Relaxed structures from a DFT study of thiophene adsorbed on bare Co(0001)

They can include metastable forms and reference structures, such as a clean host or a free molecule. Learned potentials proposed many of the starting structures, and made any amorphous part.

A slab (C4Co64H4S, net moment 114.7 μB), relaxed in r2SCAN+rVV10 with the first 32 atoms held:
73
Lattice="9.8533 0 0 -4.9267 8.5332 0 0 0 27" pbc="T T F"
Co 0 1.422 5
Co 2.463 1.422 5
Co 4.927 1.422 5
Co 7.39 1.422 5
Co -1.232 3.555 5
Co 1.232 3.555 5
Co 3.695 3.555 5
Co 6.158 3.555 5
Co -2.463 5.689 5
Co 0 5.689 5
Co 2.463 5.689 5
Co 4.927 5.689 5
Co -3.695 7.822 5
Co -1.232 7.822 5
Co 1.232 7.822 5
Co 3.695 7.822 5
Co 1.232 0.711 7.001
Co 3.695 0.711 7.001
Co 6.158 0.711 7.001
Co 8.622 0.711 7.001
Co 0 2.844 7.001
Co 2.463 2.844 7.001
Co 4.927 2.844 7.001
Co 7.39 2.844 7.001
Co -1.232 4.978 7.001
Co 1.232 4.978 7.001
Co 3.695 4.978 7.001
Co 6.158 4.978 7.001
Co -2.463 7.111 7.001
Co 0 7.111 7.001
Co 2.463 7.111 7.001
Co 4.927 7.111 7.001
Co 6.122 3.584 9.044
Co 4.894 5.713 9.044
Co -0.036 1.445 9.089
Co 4.886 1.445 9.055
Co 7.364 1.44 9.069
Co 2.408 1.462 9.11
Co -1.26 3.576 9.053
Co 1.199 3.559 9.102
Co 3.645 3.571 9.069
Co -2.497 5.714 9.054
Co -0.032 5.713 9.053
Co 2.424 5.714 9.053
Co 1.194 7.848 9.053
Co -3.727 7.856 9.057
Co -1.266 7.853 9.055
Co 3.659 7.857 9.07
Co 3.682 0.733 10.998
Co 6.128 0.73 10.974
Co -0.072 2.924 11.04
Co 4.916 2.872 10.963
Co 7.334 2.869 10.96
Co -1.265 5.011 10.967
Co 1.217 5.015 10.996
Co 3.683 5.013 10.961
Co 6.13 5.001 10.983
Co -2.482 7.12 10.968
Co -0.021 7.135 10.975
Co 2.433 7.134 10.975
Co 4.892 7.107 10.964
Co 1.228 0.666 11.054
Co 8.571 0.72 11.085
Co 2.494 2.906 11.14
C 1.669 0.895 12.977
S -0.08 1.385 12.961
C 0.285 3.158 12.982
C 2.471 2.106 13.102
C 1.725 3.32 13.097
H 3.459 2.055 13.547
H 2.132 4.233 13.521
H 1.881 0.026 13.591
H -0.394 3.748 13.589

A slab (C4Co64H4S, net moment 114.9 μB), relaxed in r2SCAN+rVV10 with the first 32 atoms held:
73
Lattice="9.8533 0 0 -4.9267 8.5332 0 0 0 27" pbc="T T F"
Co 0 1.422 5
Co 2.463 1.422 5
Co 4.927 1.422 5
Co 7.39 1.422 5
Co -1.232 3.555 5
Co 1.232 3.555 5
Co 3.695 3.555 5
Co 6.158 3.555 5
Co -2.463 5.689 5
Co 0 5.689 5
Co 2.463 5.689 5
Co 4.927 5.689 5
Co -3.695 7.822 5
Co -1.232 7.822 5
Co 1.232 7.822 5
Co 3.695 7.822 5
Co 1.232 0.711 7.001
Co 3.695 0.711 7.001
Co 6.158 0.711 7.001
Co 8.622 0.711 7.001
Co 0 2.844 7.001
Co 2.463 2.844 7.001
Co 4.927 2.844 7.001
Co 7.39 2.844 7.001
Co -1.232 4.978 7.001
Co 1.232 4.978 7.001
Co 3.695 4.978 7.001
Co 6.158 4.978 7.001
Co -2.463 7.111 7.001
Co 0 7.111 7.001
Co 2.463 7.111 7.001
Co 4.927 7.111 7.001
Co 2.434 5.706 9.038
Co 2.418 1.442 9.059
Co 4.894 1.442 9.057
Co -0.065 1.451 9.126
Co 7.363 1.456 9.089
Co -1.264 3.572 9.092
Co 1.184 3.569 9.065
Co 3.657 3.576 9.053
Co 6.135 3.573 9.066
Co -2.492 5.712 9.059
Co -0.039 5.713 9.058
Co 4.892 5.713 9.051
Co -1.271 7.848 9.053
Co 1.194 7.85 9.056
Co -3.73 7.853 9.058
Co 3.661 7.86 9.063
Co 1.209 0.734 11.005
Co 3.665 0.728 10.97
Co 6.11 0.706 11.013
Co 2.449 2.867 10.974
Co 4.885 2.867 10.966
Co -1.248 5.018 11.023
Co 1.228 5.021 10.959
Co 3.671 4.997 10.983
Co 6.117 5.015 10.966
Co -2.491 7.133 10.975
Co -0.036 7.131 10.974
Co 2.426 7.098 10.952
Co 4.902 7.126 10.971
Co 8.56 0.651 11.108
Co 0.014 2.909 11.088
Co 7.324 2.881 11.071
C -1.19 3.444 12.818
C 7.504 1.353 12.97
C 7.387 2.79 13.048
C 8.863 0.858 13.062
S 0.149 2.236 13.215
H 6.677 0.723 13.301
H -1.018 4.424 13.269
H 6.586 3.272 13.595
H 4.195 8.513 13.64

A slab (C4Co64H4S, net moment 114.6 μB), relaxed in r2SCAN+rVV10 with the first 32 atoms held:
73
Lattice="9.8533 0 0 -4.9267 8.5332 0 0 0 27" pbc="T T F"
Co 0 1.422 5
Co 2.463 1.422 5
Co 4.927 1.422 5
Co 7.39 1.422 5
Co -1.232 3.555 5
Co 1.232 3.555 5
Co 3.695 3.555 5
Co 6.158 3.555 5
Co -2.463 5.689 5
Co 0 5.689 5
Co 2.463 5.689 5
Co 4.927 5.689 5
Co -3.695 7.822 5
Co -1.232 7.822 5
Co 1.232 7.822 5
Co 3.695 7.822 5
Co 1.232 0.711 7.001
Co 3.695 0.711 7.001
Co 6.158 0.711 7.001
Co 8.622 0.711 7.001
Co 0 2.844 7.001
Co 2.463 2.844 7.001
Co 4.927 2.844 7.001
Co 7.39 2.844 7.001
Co -1.232 4.978 7.001
Co 1.232 4.978 7.001
Co 3.695 4.978 7.001
Co 6.158 4.978 7.001
Co -2.463 7.111 7.001
Co 0 7.111 7.001
Co 2.463 7.111 7.001
Co 4.927 7.111 7.001
Co 7.349 1.461 9.043
Co -0.043 5.715 9.046
Co 4.886 5.715 9.045
Co 1.189 7.85 9.048
Co 3.653 7.85 9.046
Co -0.023 1.44 9.063
Co 4.869 1.442 9.066
Co -1.269 3.585 9.055
Co 1.205 3.574 9.063
Co 3.642 3.574 9.063
Co 6.114 3.587 9.056
Co -2.503 5.734 9.072
Co 2.422 5.714 9.053
Co -3.73 7.85 9.08
Co -1.278 7.851 9.082
Co 2.423 1.431 9.156
Co 6.153 0.73 10.963
Co 8.558 0.73 10.961
Co -0.047 2.87 10.961
Co 4.904 2.869 10.966
Co 7.354 2.879 10.982
Co -1.275 5.009 10.976
Co 1.191 5.009 10.968
Co 3.669 5.01 10.969
Co 6.133 5.01 10.979
Co -0.009 7.113 10.969
Co 2.429 7.129 10.973
Co 4.867 7.116 10.97
Co 1.106 0.733 11.126
Co 3.75 0.732 11.131
Co 2.428 2.907 11.079
Co -2.497 7.182 11.052
C -3.24 8.342 13.009
C -1.776 8.337 13.011
C 1.133 1.132 13.08
C 3.713 1.125 13.085
S 2.427 2.357 13.262
H -3.795 7.498 13.408
H -1.227 7.491 13.411
H 4.64 1.34 13.601
H 0.205 1.355 13.591

A slab (C4Co64H4S, net moment 114.7 μB), relaxed in r2SCAN+rVV10 with the first 32 atoms held:
73
Lattice="9.8533 0 0 -4.9267 8.5332 0 0 0 27" pbc="T T F"
Co 0 1.422 5
Co 2.463 1.422 5
Co 4.927 1.422 5
Co 7.39 1.422 5
Co -1.232 3.555 5
Co 1.232 3.555 5
Co 3.695 3.555 5
Co 6.158 3.555 5
Co -2.463 5.689 5
Co 0 5.689 5
Co 2.463 5.689 5
Co 4.927 5.689 5
Co -3.695 7.822 5
Co -1.232 7.822 5
Co 1.232 7.822 5
Co 3.695 7.822 5
Co 1.232 0.711 7.001
Co 3.695 0.711 7.001
Co 6.158 0.711 7.001
Co 8.622 0.711 7.001
Co 0 2.844 7.001
Co 2.463 2.844 7.001
Co 4.927 2.844 7.001
Co 7.39 2.844 7.001
Co -1.232 4.978 7.001
Co 1.232 4.978 7.001
Co 3.695 4.978 7.001
Co 6.158 4.978 7.001
Co -2.463 7.111 7.001
Co 0 7.111 7.001
Co 2.463 7.111 7.001
Co 4.927 7.111 7.001
Co -1.266 3.579 9.042
Co 6.115 3.577 9.045
Co -2.512 5.71 9.045
Co 4.878 5.716 9.049
Co -3.736 7.851 9.043
Co -0.045 1.44 9.072
Co 2.435 1.438 9.069
Co 4.893 1.439 9.063
Co 7.362 1.439 9.069
Co 1.19 3.584 9.061
Co 3.647 3.574 9.053
Co -0.044 5.73 9.07
Co 2.422 5.724 9.061
Co -1.263 7.837 9.079
Co 1.185 7.84 9.123
Co 3.648 7.857 9.078
Co 1.196 0.732 10.977
Co 3.678 0.71 11.023
Co 6.103 0.805 11.031
Co -0.033 2.859 10.981
Co 2.42 2.854 10.984
Co 4.885 2.887 10.974
Co 7.362 2.908 10.958
Co -1.287 4.984 10.963
Co 1.191 5.003 10.984
Co 3.67 4.983 10.968
Co 6.116 4.997 10.974
Co -2.527 7.118 10.962
Co 4.914 7.122 10.963
Co 8.579 0.732 11.075
Co -0.094 7.092 11.131
Co 2.451 7.067 11.055
S 7.303 0.144 12.928
C 5.543 0.666 12.93
C 1.98 6.913 12.998
C 0.539 6.777 13.127
C -0.195 7.998 13.088
H 5.351 1.546 13.537
H -1.179 8.066 13.539
H 0.117 5.888 13.583
H 2.648 6.333 13.628

A slab (C4Co64H4S, net moment 114.8 μB), relaxed in r2SCAN+rVV10 with the first 32 atoms held:
73
Lattice="9.8533 0 0 -4.9267 8.5332 0 0 0 27" pbc="T T F"
Co 0 1.422 5
Co 2.463 1.422 5
Co 4.927 1.422 5
Co 7.39 1.422 5
Co -1.232 3.555 5
Co 1.232 3.555 5
Co 3.695 3.555 5
Co 6.158 3.555 5
Co -2.463 5.689 5
Co 0 5.689 5
Co 2.463 5.689 5
Co 4.927 5.689 5
Co -3.695 7.822 5
Co -1.232 7.822 5
Co 1.232 7.822 5
Co 3.695 7.822 5
Co 1.232 0.711 7.001
Co 3.695 0.711 7.001
Co 6.158 0.711 7.001
Co 8.622 0.711 7.001
Co 0 2.844 7.001
Co 2.463 2.844 7.001
Co 4.927 2.844 7.001
Co 7.39 2.844 7.001
Co -1.232 4.978 7.001
Co 1.232 4.978 7.001
Co 3.695 4.978 7.001
Co 6.158 4.978 7.001
Co -2.463 7.111 7.001
Co 0 7.111 7.001
Co 2.463 7.111 7.001
Co 4.927 7.111 7.001
Co 1.195 3.575 9.043
Co 3.661 3.571 9.047
Co 2.433 5.707 9.046
Co 4.896 5.711 9.044
Co 3.658 7.852 9.043
Co -0.024 1.442 9.072
Co 2.424 1.431 9.079
Co 4.883 1.437 9.061
Co 7.352 1.445 9.061
Co -1.264 3.592 9.075
Co 6.131 3.576 9.052
Co -2.491 5.715 9.065
Co -0.032 5.718 9.084
Co -1.255 7.841 9.117
Co 1.187 7.833 9.068
Co -3.73 7.856 9.068
Co 6.131 0.723 10.983
Co 8.598 0.737 10.979
Co -0.029 2.862 10.979
Co 2.434 2.878 10.963
Co 4.907 2.878 10.967
Co 7.378 2.862 10.988
Co 1.232 4.971 10.964
Co 3.672 4.986 10.972
Co 6.115 4.979 10.977
Co -2.546 7.084 11.019
Co 2.461 7.118 10.963
Co 4.855 7.112 10.954
Co 1.207 0.716 11.079
Co 3.714 0.774 11.061
Co -1.253 5.035 11.052
Co 0.045 7.099 11.117
C -2.127 6.592 12.892
S -2.567 8.397 12.925
C 4.086 0.397 12.996
C -0.681 6.5 13.064
C 0.003 7.753 13.113
H -0.245 5.621 13.528
H -2.792 5.991 13.507
H 4.254 1.258 13.637
H 0.98 7.832 13.578

A slab (C4Co64H4S, net moment 114.9 μB), relaxed in r2SCAN+rVV10 with the first 32 atoms held:
73
Lattice="9.8533 0 0 -4.9267 8.5332 0 0 0 27" pbc="T T F"
Co 0 1.422 5
Co 2.463 1.422 5
Co 4.927 1.422 5
Co 7.39 1.422 5
Co -1.232 3.555 5
Co 1.232 3.555 5
Co 3.695 3.555 5
Co 6.158 3.555 5
Co -2.463 5.689 5
Co 0 5.689 5
Co 2.463 5.689 5
Co 4.927 5.689 5
Co -3.695 7.822 5
Co -1.232 7.822 5
Co 1.232 7.822 5
Co 3.695 7.822 5
Co 1.232 0.711 7.001
Co 3.695 0.711 7.001
Co 6.158 0.711 7.001
Co 8.622 0.711 7.001
Co 0 2.844 7.001
Co 2.463 2.844 7.001
Co 4.927 2.844 7.001
Co 7.39 2.844 7.001
Co -1.232 4.978 7.001
Co 1.232 4.978 7.001
Co 3.695 4.978 7.001
Co 6.158 4.978 7.001
Co -2.463 7.111 7.001
Co 0 7.111 7.001
Co 2.463 7.111 7.001
Co 4.927 7.111 7.001
Co 7.352 1.45 9.046
Co 6.13 3.587 9.041
Co -0.021 5.702 9.045
Co 1.193 7.847 9.045
Co 3.661 7.846 9.039
Co 4.883 1.445 9.054
Co -0.029 1.453 9.06
Co 2.428 1.452 9.092
Co -1.243 3.573 9.059
Co 1.204 3.562 9.141
Co 3.659 3.584 9.078
Co -2.493 5.72 9.054
Co 2.427 5.706 9.079
Co 4.889 5.708 9.06
Co -1.266 7.849 9.056
Co -3.73 7.858 9.06
Co 1.191 0.734 11.038
Co 3.678 0.697 11.026
Co 6.127 0.725 10.971
Co 8.576 0.713 10.964
Co 4.954 2.848 10.96
Co 7.357 2.858 10.96
Co -1.26 4.99 10.959
Co 3.671 5.025 11.038
Co 6.135 4.996 10.97
Co -2.502 7.12 10.976
Co -0.033 7.129 10.953
Co 4.899 7.128 10.957
Co 2.428 7.169 10.962
Co -0.079 2.834 11.105
Co 1.172 5.029 11.062
Co 2.566 2.911 11.153
C 2.4 4.357 12.464
S 2.381 1.428 12.876
C 0.605 1.865 12.863
H 3.209 4.934 12.981
C 0.233 3.25 13.101
C 1.144 4.371 13.12
H -0.008 1.145 13.403
H -0.682 3.38 13.672
H 0.924 5.15 13.85

A slab (C4Co64H4S, net moment 114.9 μB), relaxed in r2SCAN+rVV10 with the first 32 atoms held:
73
Lattice="9.8533 0 0 -4.9267 8.5332 0 0 0 27" pbc="T T F"
Co 0 1.422 5
Co 2.463 1.422 5
Co 4.927 1.422 5
Co 7.39 1.422 5
Co -1.232 3.555 5
Co 1.232 3.555 5
Co 3.695 3.555 5
Co 6.158 3.555 5
Co -2.463 5.689 5
Co 0 5.689 5
Co 2.463 5.689 5
Co 4.927 5.689 5
Co -3.695 7.822 5
Co -1.232 7.822 5
Co 1.232 7.822 5
Co 3.695 7.822 5
Co 1.232 0.711 7.001
Co 3.695 0.711 7.001
Co 6.158 0.711 7.001
Co 8.622 0.711 7.001
Co 0 2.844 7.001
Co 2.463 2.844 7.001
Co 4.927 2.844 7.001
Co 7.39 2.844 7.001
Co -1.232 4.978 7.001
Co 1.232 4.978 7.001
Co 3.695 4.978 7.001
Co 6.158 4.978 7.001
Co -2.463 7.111 7.001
Co 0 7.111 7.001
Co 2.463 7.111 7.001
Co 4.927 7.111 7.001
Co -0.024 1.436 9.041
Co 2.433 1.44 9.045
Co 4.894 1.438 9.046
Co 7.355 1.442 9.049
Co -1.262 3.578 9.046
Co 1.201 3.576 9.045
Co -0.04 5.706 9.046
Co 1.195 7.842 9.048
Co 3.668 3.581 9.051
Co 6.136 3.601 9.064
Co -2.502 5.722 9.148
Co 2.439 5.709 9.057
Co 4.908 5.717 9.088
Co -3.705 7.824 9.126
Co -1.28 7.83 9.077
Co 3.675 7.834 9.056
Co -0.022 2.86 10.948
Co 3.683 0.736 10.967
Co 6.123 0.723 10.978
Co 8.577 0.742 10.952
Co 1.206 0.762 11.006
Co 4.899 2.842 10.955
Co 7.367 2.848 10.963
Co 2.44 2.87 10.961
Co -1.203 4.959 11.022
Co 1.217 4.987 10.962
Co 3.647 4.976 11.011
Co -0.017 7.13 10.961
Co 2.411 7.128 10.965
Co 6.101 4.935 11.113
Co 4.822 7.14 11.071
Co -2.431 7.194 11.303
C -3.789 7.96 12.491
H 1.17 0.473 12.909
S -1.971 5.706 12.923
C 5.098 5.714 13.031
C 6.298 4.93 13.086
C 5.082 7.162 13.113
H 4.205 5.21 13.406
H 6.287 3.98 13.61
H 4.331 7.61 13.76

A slab (C4Co64H4S, net moment 102.4 μB), relaxed in rev-vdW-DF2 with the first 32 atoms held:
73
Lattice="9.8918 0 0 -4.9459 8.5665 0 0 0 27.1053" pbc="T T F"
Co 0 1.428 5.019
Co 2.473 1.428 5.019
Co 4.946 1.428 5.019
Co 7.419 1.428 5.019
Co -1.237 3.569 5.019
Co 1.237 3.569 5.019
Co 3.709 3.569 5.019
Co 6.182 3.569 5.019
Co -2.473 5.711 5.019
Co 0 5.711 5.019
Co 2.473 5.711 5.019
Co 4.946 5.711 5.019
Co -3.709 7.853 5.019
Co -1.237 7.853 5.019
Co 1.237 7.853 5.019
Co 3.709 7.853 5.019
Co 1.237 0.714 7.028
Co 3.709 0.714 7.028
Co 6.182 0.714 7.028
Co 8.656 0.714 7.028
Co 0 2.855 7.028
Co 2.473 2.855 7.028
Co 4.946 2.855 7.028
Co 7.419 2.855 7.028
Co -1.237 4.997 7.028
Co 1.237 4.997 7.028
Co 3.709 4.997 7.028
Co 6.182 4.997 7.028
Co -2.473 7.139 7.028
Co 0 7.139 7.028
Co 2.473 7.139 7.028
Co 4.946 7.139 7.028
Co 0.022 1.421 9.072
Co 2.478 1.409 9.123
Co 4.936 1.421 9.067
Co 7.425 1.431 9.057
Co -1.232 3.573 9.064
Co 1.252 3.56 9.064
Co 3.705 3.56 9.063
Co 6.188 3.572 9.062
Co -2.468 5.723 9.073
Co 0.008 5.706 9.06
Co 2.478 5.706 9.059
Co 4.949 5.707 9.058
Co 1.245 7.85 9.052
Co -3.7 7.858 9.067
Co -1.234 7.857 9.066
Co 3.714 7.851 9.052
Co 6.214 0.71 10.989
Co 8.634 0.71 10.992
Co -0.023 2.865 10.988
Co 4.976 2.863 10.987
Co 7.423 2.86 11.01
Co -1.236 5.005 11.005
Co 1.235 5.008 10.999
Co 3.719 5.004 10.997
Co 6.188 5.005 11.003
Co 0.028 7.125 10.985
Co 2.478 7.134 10.998
Co 4.928 7.125 10.983
Co -2.467 7.173 11.028
Co 1.165 0.711 11.142
Co 3.792 0.713 11.136
Co 2.476 2.887 11.06
C -3.19 8.421 13.022
C -1.723 8.423 13.015
C 1.192 1.177 13.074
C 3.784 1.183 13.066
S 2.485 2.424 13.239
H -3.74 7.567 13.428
H -1.167 7.572 13.417
H 0.255 1.408 13.585
H 4.72 1.416 13.577

A slab (C4Co64H4S, net moment 104.8 μB), relaxed in vdW-DF2 with the first 32 atoms held:
73
Lattice="10.2031 0 0 -5.1016 8.8362 0 0 0 27.9585" pbc="T T F"
Co 0 1.472 5.178
Co 2.55 1.472 5.178
Co 5.102 1.472 5.178
Co 7.652 1.472 5.178
Co -1.276 3.681 5.178
Co 1.276 3.681 5.178
Co 3.826 3.681 5.178
Co 6.377 3.681 5.178
Co -2.55 5.891 5.178
Co 0 5.891 5.178
Co 2.55 5.891 5.178
Co 5.102 5.891 5.178
Co -3.826 8.1 5.178
Co -1.276 8.1 5.178
Co 1.276 8.1 5.178
Co 3.826 8.1 5.178
Co 1.276 0.736 7.249
Co 3.826 0.736 7.249
Co 6.377 0.736 7.249
Co 8.928 0.736 7.249
Co 0 2.945 7.249
Co 2.55 2.945 7.249
Co 5.102 2.945 7.249
Co 7.652 2.945 7.249
Co -1.276 5.155 7.249
Co 1.276 5.155 7.249
Co 3.826 5.155 7.249
Co 6.377 5.155 7.249
Co -2.55 7.363 7.249
Co 0 7.363 7.249
Co 2.55 7.363 7.249
Co 5.102 7.363 7.249
Co 7.664 1.476 9.335
Co -1.266 3.679 9.344
Co 6.389 3.68 9.343
Co -2.541 5.893 9.349
Co 0.01 5.88 9.338
Co 2.561 5.883 9.346
Co 5.113 5.881 9.335
Co 1.291 8.094 9.337
Co 3.833 8.095 9.337
Co 0.036 1.455 9.373
Co 5.086 1.454 9.367
Co 1.301 3.663 9.357
Co 3.821 3.662 9.354
Co -3.815 8.116 9.367
Co -1.264 8.114 9.365
Co 2.561 1.445 9.479
Co 6.416 0.724 11.33
Co 8.903 0.724 11.332
Co -0.029 2.959 11.316
Co 5.145 2.956 11.313
Co -1.27 5.158 11.345
Co 1.272 5.17 11.336
Co 3.845 5.167 11.334
Co 6.385 5.158 11.343
Co 0.036 7.34 11.321
Co 5.085 7.342 11.319
Co -2.541 7.362 11.326
Co 2.56 7.355 11.344
Co 7.66 2.941 11.35
Co 2.557 3.007 11.435
Co 1.18 0.725 11.569
Co 3.935 0.723 11.567
C 1.266 1.285 13.64
C 3.856 1.278 13.634
S 2.564 2.553 13.736
C -3.268 8.827 13.712
C -1.823 8.822 13.706
H 4.823 1.542 14.034
H 0.299 1.557 14.036
H -1.253 7.946 13.98
H -3.842 7.954 13.987

The free adsorbate (C4H4S), relaxed in rev-vdW-DF2:
9
C4H4S
C 0.541 -0.828 -0.148
C -0.826 -0.471 -0.307
C -1.075 0.833 0.044
S 0.357 1.625 0.568
C 1.305 0.212 0.321
H 0.944 -1.814 -0.37
H -1.596 -1.152 -0.666
H -2.019 1.37 0.023
H 2.37 0.227 0.535

The free adsorbate (C4H4S), relaxed in vdW-DF2:
9
C4H4S
C 0.545 -0.829 -0.147
C -0.83 -0.471 -0.307
C -1.085 0.832 0.042
S 0.361 1.641 0.574
C 1.313 0.207 0.321
H 0.94 -1.81 -0.37
H -1.591 -1.151 -0.664
H -2.022 1.362 0.02
H 2.37 0.218 0.532

A slab (C4Co64H4S, net moment 101.9 μB), relaxed in rev-vdW-DF2 with the first 32 atoms held:
73
Lattice="9.8918 0 0 -4.9459 8.5665 0 0 0 27.1053" pbc="T T F"
Co 0 1.428 5.019
Co 2.473 1.428 5.019
Co 4.946 1.428 5.019
Co 7.419 1.428 5.019
Co -1.237 3.569 5.019
Co 1.237 3.569 5.019
Co 3.709 3.569 5.019
Co 6.182 3.569 5.019
Co -2.473 5.711 5.019
Co 0 5.711 5.019
Co 2.473 5.711 5.019
Co 4.946 5.711 5.019
Co -3.709 7.853 5.019
Co -1.237 7.853 5.019
Co 1.237 7.853 5.019
Co 3.709 7.853 5.019
Co 1.237 0.714 7.028
Co 3.709 0.714 7.028
Co 6.182 0.714 7.028
Co 8.656 0.714 7.028
Co 0 2.855 7.028
Co 2.473 2.855 7.028
Co 4.946 2.855 7.028
Co 7.419 2.855 7.028
Co -1.237 4.997 7.028
Co 1.237 4.997 7.028
Co 3.709 4.997 7.028
Co 6.182 4.997 7.028
Co -2.473 7.139 7.028
Co 0 7.139 7.028
Co 2.473 7.139 7.028
Co 4.946 7.139 7.028
Co -1.232 3.569 9.047
Co 0.013 1.423 9.061
Co 2.477 1.421 9.062
Co 4.951 1.424 9.053
Co 7.419 1.428 9.057
Co 1.243 3.566 9.052
Co 3.715 3.571 9.059
Co 6.191 3.587 9.067
Co -2.48 5.719 9.126
Co 0.004 5.709 9.053
Co 2.484 5.709 9.061
Co 4.965 5.719 9.079
Co -3.691 7.843 9.073
Co -1.247 7.839 9.081
Co 3.719 7.848 9.051
Co 1.239 7.851 9.06
Co 1.232 0.731 11.037
Co 3.735 0.723 10.993
Co 6.184 0.711 11.004
Co 8.632 0.728 10.978
Co 4.937 2.827 10.982
Co 7.422 2.839 10.988
Co 0.008 2.853 10.986
Co 2.476 2.851 10.991
Co -1.184 4.973 11.016
Co 1.26 4.985 10.988
Co 3.702 4.973 11.011
Co 0.034 7.146 10.989
Co 2.467 7.138 10.992
Co 4.883 7.144 11.039
Co 6.146 4.918 11.135
Co -2.415 7.166 11.252
C -3.773 7.868 12.426
H 1.233 0.34 12.896
S -1.736 5.866 12.916
C 6.647 4.919 13.072
C 5.369 5.557 13.097
C 5.177 6.995 13.054
H 4.543 4.972 13.52
H 6.767 3.948 13.565
H 4.391 7.408 13.697

A slab (C4Co64H4S, net moment 104.5 μB), relaxed in vdW-DF2 with the first 32 atoms held:
73
Lattice="10.2031 0 0 -5.1016 8.8362 0 0 0 27.9585" pbc="T T F"
Co 0 1.472 5.178
Co 2.55 1.472 5.178
Co 5.102 1.472 5.178
Co 7.652 1.472 5.178
Co -1.276 3.681 5.178
Co 1.276 3.681 5.178
Co 3.826 3.681 5.178
Co 6.377 3.681 5.178
Co -2.55 5.891 5.178
Co 0 5.891 5.178
Co 2.55 5.891 5.178
Co 5.102 5.891 5.178
Co -3.826 8.1 5.178
Co -1.276 8.1 5.178
Co 1.276 8.1 5.178
Co 3.826 8.1 5.178
Co 1.276 0.736 7.249
Co 3.826 0.736 7.249
Co 6.377 0.736 7.249
Co 8.928 0.736 7.249
Co 0 2.945 7.249
Co 2.55 2.945 7.249
Co 5.102 2.945 7.249
Co 7.652 2.945 7.249
Co -1.276 5.155 7.249
Co 1.276 5.155 7.249
Co 3.826 5.155 7.249
Co 6.377 5.155 7.249
Co -2.55 7.363 7.249
Co 0 7.363 7.249
Co 2.55 7.363 7.249
Co 5.102 7.363 7.249
Co 0.014 1.469 9.341
Co 2.557 1.465 9.344
Co 5.112 1.468 9.334
Co 7.656 1.47 9.333
Co -1.267 3.688 9.337
Co 1.286 3.68 9.336
Co 3.838 3.682 9.337
Co 0 5.887 9.343
Co 2.561 5.894 9.337
Co 1.283 8.101 9.34
Co 6.391 3.707 9.354
Co 5.132 5.906 9.399
Co -3.801 8.081 9.394
Co -1.29 8.082 9.372
Co 3.851 8.09 9.35
Co -2.555 5.902 9.453
Co 6.38 0.738 11.342
Co 3.86 0.753 11.327
Co 8.898 0.763 11.315
Co 0.01 2.945 11.323
Co 2.554 2.942 11.329
Co 5.091 2.923 11.322
Co 7.663 2.922 11.315
Co 1.296 5.146 11.324
Co 3.794 5.128 11.328
Co 0.046 7.38 11.316
Co 2.547 7.362 11.33
Co 1.269 0.758 11.364
Co -1.217 5.125 11.392
Co 5.031 7.387 11.445
Co 6.319 5.054 11.504
Co -2.457 7.44 11.698
C -3.862 8.167 12.885
H 1.276 0.363 13.313
S -1.827 5.987 13.374
C 6.778 5.18 13.601
C 5.419 7.326 13.576
C 5.577 5.903 13.737
H 6.835 4.192 14.041
H 4.73 5.366 14.155
H 4.633 7.781 14.175
